Relaxed surfaces of TaSi2 (I4/mmm)

Miller indices refer to the conventional cell with roughly a = 3.2 Å, c = 8.3 Å. A slab's termination, or an adsorbate's site, needn't be the most stable one. Unless it was free, the lattice is the bulk crystal's, which may come from another functional.

A (101) slab (10 Si and 5 Ta atoms), relaxed in PBEsol:
15
Lattice="3.2542 0 0 -1.6271 4.3906 0 0 0 28.9949" pbc="T T F"
Si 1.627 0.66 7.654
Ta 1.627 3.149 8.461
Si 0 1.328 9.431
Si 0 3.876 10.466
Ta 1.627 1.992 11.469
Si 0 0.112 12.482
Si 0 2.652 13.493
Ta 1.627 0.773 14.497
Si 1.627 3.284 15.502
Si 0 1.433 16.513
Ta 0 3.944 17.526
Si 1.627 2.06 18.529
Si 0 0.217 19.564
Ta 0 2.787 20.534
Si 1.627 0.885 21.341

A (110) slab (14 Si and 7 Ta atoms), relaxed in PBEsol:
21
Lattice="4.6021 0 0 -2.3011 4.078 0 0 0 28.7064" pbc="T T F"
Ta 0 0 7.483
Si 2.301 1.351 7.481
Si 0 2.727 7.481
Ta 2.301 0 9.748
Si 0 1.351 9.746
Si 2.301 2.727 9.746
Ta 0 0 12.045
Si 2.301 1.37 12.064
Si 0 2.708 12.064
Ta 2.301 0 14.353
Si 0 1.371 14.353
Si 2.301 2.707 14.353
Si 2.301 1.37 16.643
Si 0 2.708 16.643
Ta 0 0 16.662
Ta 2.301 0 18.959
Si 0 1.351 18.961
Si 2.301 2.727 18.961
Ta 0 0 21.224
Si 2.301 1.351 21.225
Si 0 2.727 21.225

A (103) slab (14 Si and 7 Ta atoms), relaxed in PBEsol:
21
Lattice="3.2542 0 0 -1.6271 6.3606 0 0 0 27.4391" pbc="T T F"
Si 0.001 1.811 7.507
Ta 1.628 3.889 7.525
Si -0.001 5.965 7.564
Ta 1.627 1.385 9.522
Si 1.627 5.607 9.535
Si 0 3.521 9.565
Si 0 1.01 11.645
Si 1.627 3.103 11.639
Ta 0 5.235 11.64
Si 1.627 0.604 13.706
Ta 0 2.732 13.72
Si 1.627 4.859 13.733
Ta 0 0.229 15.799
Si 1.627 2.361 15.8
Si 0 4.453 15.794
Si 0 1.942 17.875
Ta 1.627 4.078 17.917
Si 0 6.218 17.904
Ta 1.627 1.574 19.915
Si -0.001 3.653 19.933
Si 1.628 5.86 19.875

A (001) slab (8 Si and 4 Ta atoms), relaxed in PBEsol:
12
Lattice="3.2542 0 0 0 3.2542 0 0 0 29.8799" pbc="T T F"
Si 0 0 7.719
Ta 1.627 1.627 8.851
Si 0 0 10.241
Si 1.627 1.627 11.546
Ta 0 0 12.906
Si 1.627 1.627 14.277
Si 0 0 15.603
Ta 1.627 1.627 16.974
Si 0 0 18.334
Si 1.627 1.627 19.639
Ta 0 0 21.029
Si 1.627 1.627 22.161

A (102) slab (20 Si and 10 Ta atoms), relaxed in PBEsol:
30
Lattice="3.2542 0 0 0 10.4345 0 0 0 27.177" pbc="T T F"
Si 0 4.188 7.594
Ta 1.627 2.141 7.942
Si 0 0.107 8.34
Si 1.627 8.443 8.85
Ta 0 6.355 9.122
Si 1.627 4.303 9.505
Si 0 2.24 10.008
Ta 1.627 0.147 10.397
Si 0 8.498 10.831
Si 1.627 6.443 11.256
Ta 0 4.358 11.674
Si 1.627 2.265 12.104
Si 0 0.205 12.542
Ta 1.627 8.544 12.959
Si 0 6.459 13.369
Si 1.627 4.404 13.808
Ta 0 2.319 14.218
Si 1.627 0.223 14.635
Si 0 8.598 15.074
Ta 1.627 6.505 15.503
Si 0 4.42 15.921
Si 1.627 2.365 16.346
Ta 0 0.282 16.78
Si 1.627 8.623 17.169
Si 0 6.56 17.672
Ta 1.627 4.508 18.055
Si 0 2.421 18.327
Si 1.627 0.322 18.837
Ta 0 8.722 19.235
Si 1.627 6.675 19.583

A (105) slab (20 Si and 10 Ta atoms), relaxed in PBEsol:
30
Lattice="3.2542 0 0 -1.6271 9.1003 0 0 0 29.0208" pbc="T T F"
Si 0 1.469 7.632
Ta 1.627 3.371 8.032
Si 0 5.328 8.56
Si 1.628 7.387 9.03
Ta 1.628 0.388 9.363
Si 0 2.484 9.93
Si 1.627 4.502 10.389
Ta 0 6.574 10.884
Si 1.627 8.646 11.353
Si 1.627 1.574 11.809
Ta 0 3.652 12.339
Si 1.627 5.735 12.838
Si 0 7.774 13.299
Ta 0 0.746 13.759
Si 1.627 2.813 14.28
Si 0 4.87 14.741
Ta 1.627 6.936 15.262
Si 0 9.009 15.722
Si 0 1.948 16.183
Ta 1.627 4.03 16.682
Si 0 6.109 17.212
Si 1.627 8.137 17.667
Ta 1.627 1.108 18.137
Si 0 3.18 18.632
Si 1.627 5.198 19.091
Ta -0.001 7.294 19.657
Si -0.001 0.295 19.991
Si 1.628 2.354 20.461
Ta 0 4.312 20.989
Si 1.627 6.213 21.389

A (211) slab (20 Si and 10 Ta atoms), relaxed in PBEsol:
30
Lattice="4.6824 0 0 1.29 6.4374 0 0 0 28.7445" pbc="T T F"
Si 4.874 2.537 7.559
Ta 2.465 3.63 8.023
Si 4.81 4.934 8.482
Si 2.447 6.179 8.842
Ta 3.539 1.105 9.313
Si 1.216 2.268 9.822
Si 3.629 3.572 10.348
Ta 1.299 4.797 10.812
Si 3.637 6.057 11.253
Si 4.732 0.867 11.719
Ta 2.42 2.096 12.233
Si 4.781 3.332 12.716
Si 2.484 4.6 13.188
Ta 4.838 5.844 13.648
Si 1.224 0.65 14.129
Si 3.618 1.902 14.615
Ta 1.294 3.145 15.096
Si 3.648 4.389 15.557
Si 1.351 5.657 16.029
Ta 2.421 0.455 16.512
Si 4.792 1.685 17.025
Si 2.494 2.932 17.491
Ta 4.833 4.192 17.933
Si 2.502 5.417 18.396
Si 3.626 0.283 18.923
Ta 1.303 1.447 19.431
Si 3.685 2.81 19.903
Si 1.322 4.055 20.262
Ta 3.667 5.359 20.721
Si 4.65 0.015 21.186
